Relaxed surfaces of CaAl2Se4 (Fddd)

Miller indices refer to the conventional cell with roughly a = 12.6 Å, b = 21.1 Å, c = 21.2 Å. A slab's termination, or an adsorbate's site, needn't be the most stable one. Unless it was free, the lattice is the bulk crystal's, which may come from another functional.

A (001) slab (16 Al, 8 Ca and 32 Se atoms), relaxed in r2SCAN with the first 12 atoms held:
56
Lattice="12.2971 0 0 -5.7362 10.8773 0 0 0 25.6805" pbc="T T F"
Se 1.636 2.703 11.986
Se 7.793 2.735 11.986
Se -1.239 8.147 11.999
Se 4.931 8.168 11.999
Ca -1.434 2.719 12.821
Ca -4.302 8.158 12.782
Ca 1.846 8.158 12.821
Ca 4.715 2.719 12.86
Se 6.153 0.014 13.642
Se 3.276 5.424 13.642
Se 0.012 0.011 13.656
Se 9.417 5.427 13.656
Ca 4.715 2.719 8.228
Se 7.635 2.686 8.287
Se 1.794 2.753 8.287
Se -1.395 8.149 8.268
Ca -4.302 8.158 8.259
Se 5.088 8.167 8.268
Se 10.917 1.046 10.095
Al 0.965 1.387 10.104
Al 8.464 4.051 10.104
Se -1.488 4.392 10.095
Al -0.809 6.656 10.136
Al 4.501 9.66 10.136
Al 7.289 1.215 10.203
Al 2.14 4.224 10.203
Se 1.559 6.48 10.175
Al 5.365 6.738 10.169
Al -1.672 9.578 10.169
Se 2.134 9.836 10.175
Se 4.864 0.93 10.336
Se 4.565 4.508 10.336
Se 7.726 6.317 10.332
Se -4.034 9.999 10.332
Se 9.216 2.02 15.34
Se 0.213 3.418 15.34
Se 0.34 7.057 15.27
Se 3.353 9.259 15.27
Al 7.619 0.275 15.474
Al 1.101 1.145 15.461
Se 3.367 1.686 15.504
Se 6.062 3.753 15.504
Al 8.328 4.293 15.461
Al 1.81 5.164 15.474
Al 4.802 5.763 15.502
Al -2.009 6.653 15.52
Se 6.486 7.425 15.519
Se -2.793 8.891 15.519
Al 5.702 9.663 15.52
Al -1.109 10.553 15.502
Ca 1.846 8.158 17.345
Se -0.054 0.139 17.359
Ca -1.434 2.719 17.447
Se 9.483 5.3 17.359
Se 3.205 5.6 17.37
Se 0.488 10.716 17.37

A (112) slab (48 Al, 24 Ca and 96 Se atoms), relaxed in r2SCAN with the first 56 atoms held:
168
Lattice="12.2971 0 0 -0.8247 30.4064 0 0 0 25.4444" pbc="T T F"
Se 1.313 14.492 11.31
Se 0.9 29.726 11.341
Se 4.513 11.785 11.42
Se 10.669 11.797 11.427
Se 4.092 27.009 11.4
Se 10.232 27.016 11.412
Se 7.334 14.269 11.523
Se 6.922 29.507 11.559
Al 0.603 6.393 11.843
Al 6.752 6.376 11.826
Al 9.657 13.934 11.869
Al 5.311 21.558 11.859
Al 11.459 21.562 11.864
Al 9.244 29.154 11.886
Se 3.003 6.235 12.011
Se 9.151 6.204 11.98
Se 2.923 21.417 12.036
Se 9.071 21.382 12
Se -0.004 8.704 12.114
Se 6.153 8.681 12.136
Se -0.423 23.913 12.127
Se 5.747 23.898 12.142
Al 2.994 13.302 12.498
Al 2.582 28.509 12.503
Ca 0.206 1.702 12.75
Ca 6.355 1.675 12.722
Ca 3.074 9.303 12.75
Ca 9.223 9.276 12.722
Ca -0.206 16.878 12.722
Ca 5.942 16.851 12.694
Ca 2.662 24.479 12.722
Ca 8.811 24.452 12.694
Al 6.023 12.852 12.946
Al 5.61 28.051 12.942
Se 9.44 2.241 13.317
Se 3.27 2.256 13.303
Se 9.021 17.45 13.331
Se 2.864 17.473 13.308
Se 6.094 4.736 13.409
Se -0.055 4.772 13.445
Se 6.014 19.919 13.433
Se -0.134 19.95 13.464
Al 3.706 4.596 13.585
Al 9.855 4.592 13.581
Al 11.657 12.22 13.576
Al 2.265 19.778 13.618
Al 8.414 19.761 13.601
Al 11.245 27.407 13.558
Se 1.682 11.885 13.921
Se 1.27 27.053 13.885
Se 4.504 14.369 14.024
Se 10.645 14.357 14.017
Se 10.257 29.544 14.032
Se 4.1 29.551 14.044
Se 7.704 11.662 14.135
Se 7.292 26.834 14.104
Se 7.473 0.533 7.466
Se 4.418 3.349 7.528
Se 7.005 15.681 7.497
Se 1.414 0.381 7.65
Se 0.961 15.564 7.643
Se 3.963 18.549 7.581
Se 10.527 3.044 7.71
Se 10.064 18.248 7.737
Se 3.03 12.555 8.002
Se 9.446 12.599 7.996
Se 0.218 10.063 8.118
Se -0.604 25.314 8.132
Se 2.554 27.81 8.057
Se 5.569 25.433 8.214
Se 8.768 27.835 8.154
Se 6.387 10.304 8.278
Al 2.489 10.433 8.47
Al 8.692 10.57 8.532
Al 5.959 2.062 8.611
Al 5.516 17.24 8.623
Al 9.461 25.769 8.676
Al -0.024 1.867 8.765
Al 11.823 17.057 8.757
Al 3.335 25.828 8.769
Al 9.01 1.589 8.899
Ca -0.035 13.02 8.921
Al 8.56 16.751 8.898
Ca -0.352 28.267 8.924
Ca 5.642 28.52 8.922
Ca 5.807 13.278 8.992
Ca 3.268 5.237 9.198
Ca 9.273 5.334 9.231
Ca 2.744 20.441 9.216
Ca 8.752 20.539 9.257
Se 0.054 6.143 9.493
Se 6.267 6.241 9.45
Se 3.324 8.527 9.521
Se 9.431 8.563 9.525
Se -0.385 21.37 9.481
Se 5.757 21.423 9.468
Se 8.61 23.788 9.61
Al 2.638 0.858 9.667
Al 2.187 16.052 9.652
Se 2.47 23.827 9.655
Al 11.827 8.492 9.753
Al 5.721 8.576 9.774
Al 0.068 23.733 9.764
Al 6.204 23.775 9.781
Se 10.754 0.484 10.247
Se 4.909 0.551 10.183
Se 7.621 3.037 10.188
Se 10.323 15.646 10.214
Se 4.452 15.738 10.189
Se 7.19 18.203 10.207
Se 1.477 2.922 10.285
Se 1.034 18.109 10.285
Se 1.826 7.951 15.237
Se 7.983 8.045 15.159
Se 10.991 10.508 15.231
Se 7.539 23.232 15.16
Se 10.56 25.67 15.197
Se 4.565 10.416 15.256
Se 1.396 23.117 15.256
Se 4.107 25.603 15.261
Al 2.813 2.379 15.664
Al 8.949 2.421 15.68
Al 3.295 17.578 15.671
Al 9.487 17.662 15.692
Se 6.547 2.327 15.79
Se 0.407 2.366 15.834
Al 6.83 10.101 15.792
Al 6.378 25.296 15.778
Se -0.414 17.591 15.92
Se 5.693 17.627 15.923
Se 3.26 4.73 15.976
Se 9.401 4.784 15.963
Se 2.75 19.913 15.994
Se 8.963 20.011 15.951
Ca 0.265 5.615 16.188
Ca 6.273 5.713 16.229
Ca -0.256 20.82 16.213
Ca 5.748 20.917 16.246
Al 0.456 9.403 16.546
Ca 3.209 12.876 16.452
Ca 9.052 13.134 16.523
Al 0.006 24.565 16.545
Ca 2.55 28.041 16.523
Ca 8.544 28.294 16.52
Al 5.682 0.326 16.676
Al 9.491 9.097 16.687
Al 9.041 24.287 16.679
Al 11.853 0.385 16.768
Al 3.501 8.914 16.822
Al 3.058 24.092 16.833
Al 0.325 15.584 16.913
Al 6.528 15.721 16.974
Se 3.448 0.721 17.23
Se 2.63 15.85 17.167
Se 9.621 0.84 17.312
Se 8.799 16.091 17.326
Se -0.576 28.725 17.29
Se 5.987 13.599 17.443
Se 11.867 13.555 17.448
Se 5.638 28.751 17.388
Se 11.249 7.906 17.708
Se 10.787 23.11 17.734
Se 8.056 10.59 17.801
Se 7.603 25.773 17.794
Se 5.054 7.605 17.863
Se 2.011 10.473 17.948
Se 4.598 22.805 17.916
Se 1.543 25.621 17.978

A (001) slab (16 Al, 8 Ca and 32 Se atoms), relaxed in r2SCAN with the first 12 atoms held:
56
Lattice="12.2971 0 0 -5.7362 10.8773 0 0 0 24.8591" pbc="T T F"
Se 1.651 2.73 12.038
Se 7.778 2.709 12.038
Se 4.917 8.142 12.025
Se -1.224 8.174 12.025
Ca 4.715 2.719 12.821
Ca -1.434 2.719 12.86
Ca -4.302 8.158 12.898
Ca 1.846 8.158 12.86
Se 3.293 5.45 13.695
Se -2.864 5.453 13.681
Se 0.4 10.866 13.695
Se 6.557 10.863 13.681
Ca -4.302 8.158 7.949
Ca 1.846 8.158 7.877
Ca 4.715 2.719 7.954
Ca -1.434 2.719 8.059
Se 1.622 2.718 8.211
Se 7.807 2.72 8.211
Se -1.241 8.142 8.252
Se 4.934 8.173 8.252
Se 4.41 0.963 10.112
Se 5.019 4.476 10.112
Se 1.972 6.42 10.064
Se 8.113 6.408 10.112
Se -4.42 9.908 10.112
Se 1.72 9.896 10.064
Se 10.552 0.95 10.182
Al 2.031 1.295 10.21
Al 8.17 1.277 10.211
Al 7.398 4.144 10.21
Al 1.259 4.161 10.211
Se -1.123 4.489 10.182
Al 4.358 6.745 10.225
Al -0.666 9.571 10.225
Al -1.8 6.754 10.254
Al 5.493 9.562 10.254
Se 9.408 1.721 15.25
Se 0.022 3.718 15.25
Se 3.184 1.95 15.266
Se 6.245 3.489 15.266
Se 6.546 7.172 15.311
Se 0.322 7.395 15.318
Se 3.371 8.921 15.318
Se -2.853 9.144 15.311
Al 1.55 0.232 15.551
Al 7.099 1.259 15.554
Al 2.33 4.18 15.554
Al 7.879 5.206 15.551
Al -1.315 5.677 15.551
Al 4.236 6.692 15.577
Al -0.543 9.624 15.577
Al 5.008 10.639 15.551
Se -0.005 0.028 17.314
Se 6.153 0.016 17.321
Se 3.276 5.422 17.321
Se 9.434 5.411 17.314

A (011) slab (32 Al, 16 Ca and 64 Se atoms), relaxed in r2SCAN with the first 40 atoms held:
112
Lattice="12.7028 0 0 0 14.9567 0 0 0 29.0381" pbc="T T F"
Al 11.649 1.059 11.83
Al 7.405 8.538 11.83
Al 4.799 0.414 12.459
Al 1.552 7.893 12.459
Ca 1.588 3.971 12.605
Ca 4.764 11.45 12.605
Ca 7.939 4.026 12.659
Ca 11.115 11.505 12.659
Al 7.904 0.105 12.805
Al 11.151 7.583 12.805
Al 5.298 6.938 13.434
Al 1.054 14.417 13.434
Se 2.989 6.523 13.826
Se 3.363 14.002 13.826
Se 0.015 1.565 13.92
Se 6.336 1.556 13.91
Se 0.016 9.034 13.91
Se 6.337 9.043 13.92
Se 9.539 6.368 14.05
Se 9.515 13.846 14.05
Se 6.339 5.438 14.988
Se 0.012 12.916 14.988
Se 3.192 2.742 15.086
Se 9.513 2.732 15.077
Se 0.187 5.215 15.146
Se 3.16 10.22 15.086
Se 9.542 10.21 15.077
Se 6.164 12.694 15.146
Al 10.581 4.827 15.564
Al 8.473 12.305 15.564
Al 4.728 4.203 16.215
Al 1.624 11.682 16.215
Ca 4.764 0.292 16.371
Ca 11.115 0.292 16.371
Ca 1.588 7.771 16.371
Ca 7.939 7.771 16.371
Al 1.624 3.86 16.527
Al 4.728 11.338 16.527
Al 8.473 3.236 17.177
Al 10.581 10.715 17.177
Se 6.45 5.834 7.41
Se 12.604 13.312 7.41
Se 9.17 2.594 7.522
Se 9.884 10.072 7.522
Se 2.808 2.35 7.602
Se 12.356 5.163 7.557
Se 3.544 9.828 7.602
Se 6.698 12.641 7.557
Al 7.679 4.278 8.536
Al 11.376 11.757 8.536
Al 1.393 3.974 8.612
Al 4.959 11.452 8.612
Al 10.775 3.797 8.769
Al 8.279 11.276 8.769
Ca 4.844 7.436 9.029
Ca 1.507 14.914 9.029
Ca 8.026 0.221 9.102
Ca 11.028 7.699 9.102
Al 4.073 2.985 9.552
Al 2.278 10.463 9.552
Se 6.391 2.735 9.957
Se 2.978 5.092 10.036
Se 12.664 10.213 9.957
Se 3.374 12.57 10.036
Se 12.486 2.592 10.089
Se 9.404 5.237 10.077
Se 6.568 10.071 10.089
Se 9.65 12.715 10.077
Se 3.108 1.571 11.263
Se 3.243 9.05 11.263
Se 6.38 6.416 11.375
Se 12.674 6.427 11.37
Se 6.38 13.905 11.37
Se 12.674 13.894 11.375
Se 9.342 1.524 11.478
Se 9.713 9.003 11.478
Se 6.16 2.843 17.597
Se 3.174 5.344 17.62
Se 9.532 5.342 17.644
Se 0.192 10.321 17.597
Se 3.177 12.823 17.62
Se 9.523 12.82 17.644
Se 12.652 2.637 17.685
Se 6.403 10.115 17.685
Se 9.308 1.734 18.938
Se 0.14 6.614 18.866
Se 9.746 9.212 18.938
Se 6.212 14.092 18.866
Se 6.551 6.63 18.98
Se 12.504 14.108 18.98
Se 3.195 1.48 19.056
Se 3.157 8.958 19.056
Al 0.888 1.241 19.446
Al 5.463 8.719 19.446
Ca 11.286 4.294 19.823
Ca 7.768 11.772 19.823
Ca 4.513 4.033 20.047
Ca 1.839 11.511 20.047
Al 7.566 0.547 20.238
Al 11.488 8.025 20.238
Al 10.913 0.294 20.362
Al 8.141 7.772 20.362
Al 1.857 7.44 20.492
Al 4.494 14.918 20.492
Se 12.323 1.932 21.376
Se 9.909 6.624 21.424
Se 6.731 9.411 21.376
Se 9.145 14.102 21.424
Se 5.95 1.655 21.536
Se 0.402 9.133 21.536
Se 2.954 5.778 21.601
Se 3.397 13.256 21.601

A (113) slab (32 Al, 16 Ca and 64 Se atoms), relaxed in r2SCAN with the first 39 atoms held:
112
Lattice="12.2971 0 0 2.4558 19.4687 0 0 0 27.6595" pbc="T T F"
Al 2.994 11.236 11.846
Al 6.023 10.707 12.198
Al 11.657 9.965 12.692
Ca 5.942 14.678 12.731
Ca 12.091 14.699 12.764
Al 5.311 19.458 12.831
Al 11.459 19.461 12.836
Se 9.071 19.258 12.935
Se 1.682 9.568 12.965
Se 2.923 19.286 12.977
Se 7.704 9.308 13.131
Se 1.636 5.425 13.444
Se 7.777 5.43 13.458
Se 10.645 11.974 13.542
Se 9.021 15.141 13.472
Se 2.864 15.168 13.455
Se 3.291 2.229 13.565
Se 9.418 2.247 13.553
Se 4.504 11.984 13.551
Se 10.742 8.101 13.917
Se 4.466 7.844 14.088
Se 6.014 17.543 14.055
Se 12.163 17.567 14.091
Ca 6.355 2.665 14.215
Ca 12.503 2.686 14.248
Al 2.265 17.369 14.209
Al 8.414 17.356 14.189
Al 6.789 7.434 14.34
Al 12.423 6.681 14.819
Al 3.154 6.146 15.16
Al 8.789 5.394 15.639
Ca 3.074 10.141 15.731
Ca 9.223 10.162 15.764
Al 3.471 14.927 15.77
Al 9.62 14.94 15.79
Se 11.111 4.983 15.891
Se 5.871 14.729 15.887
Se 12.019 14.752 15.924
Se 4.836 4.726 16.062
Se 13.37 14.428 7.508
Se 7.01 14.538 7.463
Se 4.124 17.536 7.935
Se 10.072 17.004 8.117
Al 11.851 15.592 8.822
Al 5.519 15.981 8.812
Ca 5.828 12.316 8.864
Al 8.601 15.349 9.045
Al 2.025 14.391 9.656
Se 3.099 4.488 10.002
Se 9.247 4.459 9.961
Se 10.316 13.958 10.014
Ca 2.742 18.816 10.006
Se 4.354 14.299 10.136
Ca 8.787 18.976 10.076
Se 12.414 6.871 10.325
Se 6.261 6.864 10.416
Se 4.516 10.048 10.384
Se 3.315 0.325 10.466
Se 9.449 0.284 10.457
Se 10.647 9.913 10.487
Al 0.844 4.76 10.561
Al 7.022 4.758 10.61
Se 13.269 16.38 10.61
Se 7.193 16.519 10.566
Se 13.543 12.577 11.001
Se 6.155 2.629 11.074
Se 12.307 2.635 11.096
Al 9.905 2.546 11.205
Al 3.749 2.562 11.231
Se 7.406 12.416 11.211
Ca 9.4 7.276 11.307
Al 9.764 11.931 11.309
Ca 3.174 7.263 11.353
Se 5.074 0.989 16.38
Se 6.185 10.583 16.437
Se 12.239 10.572 16.423
Se 11.237 0.827 16.46
Se 7.769 7.343 16.522
Se 1.662 7.429 16.508
Se 9.016 17.17 16.529
Se 2.825 17.092 16.565
Se 2.727 12.951 16.822
Se 8.117 3.335 16.887
Ca 12.025 17.856 16.937
Se 1.633 3.259 16.956
Se 8.97 13.059 17.045
Ca 5.808 17.962 16.989
Al 6.608 12.842 17.205
Al 12.621 12.804 17.177
Al 3.912 2.89 17.402
Al 9.839 1.972 18.012
Al 6.589 1.705 18.072
Al 0.61 1.451 18.198
Ca 12.24 5.345 18.738
Ca 6.064 5.654 18.72
Se 3.331 9.88 18.701
Al 5.742 10.232 18.763
Se 9.368 10.153 18.849
Al 11.743 10.248 18.768
Se 8.315 0.326 18.89
Se 4.618 19.456 19.016
Al 2.27 7.828 19.181
Al 8.619 8.015 19.369
Se 5.151 2.93 19.467
Se 5.902 12.531 19.519
Se 9.257 5.863 19.562
Ca 2.991 12.5 19.581
Se 12.377 12.484 19.551
Se 11.377 2.674 19.651
Se 3.081 5.8 19.664
Se 12.423 8.298 19.953
Se 6.385 8.357 20.057

A (001) slab (32 Al, 16 Ca and 64 Se atoms), relaxed in r2SCAN with the first 24 atoms held:
112
Lattice="12.7028 0 0 0 21.0599 0 0 0 25.7193" pbc="T T F"
Se 6.367 5.27 12.025
Se 12.688 5.269 12.038
Se 3.16 10.525 12.025
Se 9.542 10.526 12.038
Se 0.016 15.8 12.025
Se 6.337 15.799 12.038
Se 3.19 21.056 12.038
Se 9.511 21.055 12.025
Ca 11.115 7.897 12.821
Ca 4.764 18.427 12.821
Ca 1.588 2.632 12.86
Ca 7.939 2.632 12.86
Ca 4.764 7.897 12.898
Ca 1.588 13.162 12.86
Ca 7.939 13.162 12.86
Ca 11.115 18.427 12.898
Se 3.19 5.269 13.681
Se 9.511 5.27 13.695
Se 0.016 10.525 13.695
Se 6.337 10.526 13.681
Se 3.16 15.8 13.695
Se 9.542 15.799 13.681
Se 6.367 21.055 13.695
Se 12.688 21.056 13.681
Ca 11.029 7.794 8.239
Ca 4.795 7.964 8.192
Ca 1.675 13.338 8.208
Se 3.072 0.099 8.34
Ca 1.488 2.456 8.338
Se 12.677 5.201 8.298
Se 6.227 5.441 8.277
Se 9.645 10.348 8.273
Se 3.228 10.563 8.317
Se 6.408 15.88 8.303
Se 9.503 21.047 8.317
Se 0.116 15.704 8.364
Se 9.281 3.55 9.991
Al 10.963 0.015 10.12
Al 7.823 5.386 10.142
Al 5.502 14.719 10.089
Al 7.361 17.027 10.148
Al 7.978 20.891 10.125
Al 4.284 1.063 10.202
Se 6.508 1.767 10.216
Al 4.856 5.006 10.224
Al 1.028 6.289 10.203
Se 0.113 8.509 10.232
Al 8.532 9.433 10.206
Al 1.692 10.28 10.201
Al 10.489 11.693 10.161
Se 0.163 12.106 10.206
Se 6.428 12.507 10.153
Se 9.579 13.834 10.216
Al 11.147 15.608 10.171
Al 1.581 16.133 10.247
Se 3.228 17.78 10.232
Al 2.134 19.88 10.204
Se 3.229 3.309 10.342
Al 11.523 4.098 10.289
Se 3.308 6.897 10.277
Se 6.197 8.951 10.319
Al 4.77 10.932 10.312
Se 9.708 17.485 10.306
Se 12.561 19.315 10.284
Se 9.382 7.184 10.354
Se 3.123 14.187 10.373
Se 6.368 19.187 10.359
Se 12.504 1.924 10.458
Se 12.504 3.341 15.261
Se 3.123 12.138 15.346
Al 11.523 1.167 15.43
Se 3.229 1.956 15.378
Se 12.561 7.01 15.436
Se 6.368 7.138 15.36
Se 9.708 8.84 15.413
Al 4.77 15.393 15.408
Se 6.197 17.374 15.4
Se 9.382 19.141 15.365
Se 3.308 19.428 15.442
Al 4.856 0.259 15.495
Se 6.508 3.498 15.504
Al 4.284 4.202 15.517
Al 2.134 6.445 15.515
Se 3.228 8.545 15.488
Al 1.581 10.192 15.472
Al 11.147 10.717 15.548
Se 9.579 12.491 15.503
Se 0.163 14.219 15.514
Al 1.692 16.045 15.518
Al 8.532 16.892 15.513
Se 0.113 17.816 15.488
Al 1.028 20.036 15.517
Al 10.963 5.25 15.599
Al 7.978 5.434 15.594
Al 7.361 9.298 15.571
Al 5.502 11.606 15.63
Se 6.428 13.818 15.566
Al 10.489 14.632 15.558
Al 7.823 20.939 15.577
Se 9.281 1.715 15.728
Se 12.677 0.064 17.422
Ca 1.488 2.809 17.381
Se 3.072 5.166 17.379
Se 9.503 5.278 17.403
Se 6.408 10.445 17.416
Se 0.116 10.621 17.356
Se 3.228 15.762 17.403
Se 9.645 15.977 17.446
Se 6.227 20.884 17.442
Ca 1.675 12.987 17.511
Ca 4.795 18.361 17.528
Ca 11.029 18.531 17.48
